Computed properties of TlPSSe2 (Immm)

This crystal was built from CsPSSe2 (Immm; itself a constructed crystal) by replacing Cs by Tl.

How was it computed?
Our DFT code relaxed the cell in HSE06, with our DFT code's soft PAW datasets, plane waves to 420 eV, Gaussian smearing of 0.02 eV. A copy was also relaxed with r2SCAN (our DFT code) and r2SCAN+SOC (our DFT code).

Computing times, on virtual CPUs of a shared AMD EPYC server
Method | k-points | One run
HSE06 (our DFT code) | 5×5×5 | 43 s on 6 CPUs
r2SCAN (our DFT code) | 5×5×5 | 60 s on 1 CPU
r2SCAN+SOC (our DFT code) | 5×5×5 | 75 s on 2 CPUs
TM (VASP) | 5×5×5 | not given
B3PW91 (VASP) | 2×2×2 | not given
One run is the wall time to compute the 10-atom cell from scratch, at fixed geometry with those k-points, plus any analysis of its bands, orbitals and charges, which differs between methods. Semilocal runs correct the energies, forces and stresses of B3PW91 (VASP) for a coarse k-mesh, and a single run's time leaves them out.

The formation energy's elemental references include orthorhombic P and the S8 molecule.

Where are the atoms?
The crystal is orthorhombic (Immm). Its primitive cell in extended XYZ format, in Å:
10
Lattice="-3.6869 4.6595 -4.2631 3.6869 4.6595 4.2631 3.6869 -4.6595 -4.2631" pbc="T T T"
P 0 3.187 0
P 0 6.132 0
S 0 4.659 -1.541
S 3.687 0 -2.722
Se 1.801 2.046 0
Se 1.886 2.613 -4.263
Se 5.573 2.046 0
Se -1.886 2.613 -4.263
Tl 0 0 -2.102
Tl 0 0 -6.424

What is known of its stability?
At 0 K, HSE06 finds no imaginary vibration at the zone centre, though the machine-learned potential PET-OMAD-S finds a vibration that is very soft or unstable.

What does the calculation predict?
Band gap (eV): HSE06 gives 2.14, r2SCAN gives 1.40, r2SCAN+SOC gives 1.38
Formation energy (eV/atom): HSE06 gives −0.295, r2SCAN gives −0.324, r2SCAN+SOC gives −0.291
Volume per atom (Å³): HSE06 gives 29.29, r2SCAN gives 27.77, r2SCAN+SOC gives 27.66
Highest TO phonon at Γ (cm⁻¹): HSE06 gives 535, r2SCAN gives 514

LDA in the program GPAW disagrees on the volume per atom, giving 23.81 Å³. Local-orbital PBEsol in the program SIESTA disagrees on the band gap, giving 0.67 eV.